Relaxed structures from a DFT study of these cases:
- solid C9H27Ge3P (SMILES [CH3][Ge]([CH3])([CH3])[P]([Ge]([CH3])([CH3])[CH3])[Ge]([CH3])([CH3])[CH3]); molecular crystal, 4 formula units per primitive cell, hypothetical packing copied from the Si analogue
- gaseous C9H27Ge3P (SMILES [CH3][Ge]([CH3])([CH3])[P]([Ge]([CH3])([CH3])[CH3])[Ge]([CH3])([CH3])[CH3]); 4 formula units per primitive cell, hypothetical packing copied from the Si analogue

They can include metastable forms, forms that only their symmetry keeps from distorting, and reference structures, such as a clean host or a free molecule. Many lattices were held, and may come from another functional.

The crystal (C9H27Ge3P), relaxed in rev-vdW-DF2 with the lattice free:
{"group": "P2_1/c", "cell": {"a": 9.941, "b": 14.991, "c": 12.175, "beta": 114.67}, "sites": [["C", "4e", 0.0159, 0.5865, 0.1261], ["C", "4e", 0.026, 0.178, 0.7178], ["C", "4e", 0.1198, 0.6746, 0.5921], ["C", "4e", 0.1345, 0.0343, 0.9337], ["C", "4e", 0.2543, 0.0958, 0.2955], ["C", "4e", 0.3088, 0.0236, 0.5576], ["C", "4e", 0.3978, 0.695, 0.9259], ["C", "4e", 0.4508, 0.1605, 0.8657], ["C", "4e", 0.4568, 0.6094, 0.3558], ["Ge", "4e", 0.0661, 0.1579, 0.8885], ["Ge", "4e", 0.1975, 0.111, 0.4314], ["Ge", "4e", 0.4628, 0.2042, 0.0219], ["H", "4e", 0.0167, 0.7459, 0.8099], ["H", "4e", 0.0382, 0.5158, 0.152], ["H", "4e", 0.0464, 0.5129, 0.3805], ["H", "4e", 0.0524, 0.6006, 0.0541], ["H", "4e", 0.0587, 0.6302, 0.839], ["H", "4e", 0.0807, 0.6279, 0.2052], ["H", "4e", 0.0998, 0.666, 0.4968], ["H", "4e", 0.1265, 0.17, 0.7022], ["H", "4e", 0.1633, 0.0235, 0.0303], ["H", "4e", 0.1659, 0.7414, 0.6222], ["H", "4e", 0.1949, 0.1426, 0.2214], ["H", "4e", 0.2012, 0.6244, 0.6466], ["H", "4e", 0.2278, 0.0267, 0.2619], ["H", "4e", 0.2328, 0.0206, 0.9165], ["H", "4e", 0.2777, 0.5445, 0.0222], ["H", "4e", 0.2838, 0.032, 0.6368], ["H", "4e", 0.2882, 0.7181, 0.9158], ["H", "4e", 0.3499, 0.5865, 0.3524], ["H", "4e", 0.3738, 0.1062, 0.3248], ["H", "4e", 0.3829, 0.0998, 0.8375], ["H", "4e", 0.3886, 0.6689, 0.8386], ["H", "4e", 0.4031, 0.2112, 0.7944], ["H", "4e", 0.4287, 0.0323, 0.5864], ["H", "4e", 0.4344, 0.641, 0.9929], ["H", "4e", 0.4362, 0.6443, 0.6237], ["H", "4e", 0.4388, 0.6354, 0.2662], ["H", "4e", 0.4671, 0.0522, 0.1231], ["P", "4e", 0.2423, 0.2491, 0.5288]]}

A free molecule (9 C, 3 Ge, 27 H and 1 P atoms), relaxed in rev-vdW-DF2:
40
pbc="F F F"
H -2.746 3.571 0.093
H -1.389 3.645 1.257
H -2.638 2.381 1.422
H -0.72 3.605 -2.25
H 0.527 2.35 -2.484
H 0.721 3.569 -1.191
H -2.879 1.322 -2.117
H -1.693 -0.014 -2.174
H -2.879 0.075 -0.84
H -1.711 -3.321 0.752
H -1.675 -2.113 -0.566
H -0.186 -2.992 -0.115
H -3.061 -0.121 1.608
H -2.896 -1.346 2.895
H -2.202 0.286 3.121
H 0.54 -1.257 3.863
H 1.294 -2.384 2.701
H -0.243 -2.826 3.502
H 1.939 -1.357 -2.986
H 0.378 -1.658 -2.167
H 0.707 -0.068 -2.915
H 3.341 -1.501 1.122
H 2.208 -2.642 0.342
H 3.701 -2.15 -0.504
H 2.879 1.946 -1.605
H 3.844 1.404 -0.203
H 4.08 0.636 -1.803
P 0.544 0.689 0.893
C -2.055 2.969 0.701
C -0.006 2.946 -1.732
C -2.238 0.667 -1.507
C -1.106 -2.535 0.273
C -2.392 -0.509 2.387
C 0.336 -1.994 3.073
C 1.153 -0.905 -2.361
C 2.897 -1.805 0.164
C 3.336 1.072 -1.119
Ge -0.995 1.797 -0.473
Ge -0.695 -1.154 1.621
Ge 1.975 -0.281 -0.679
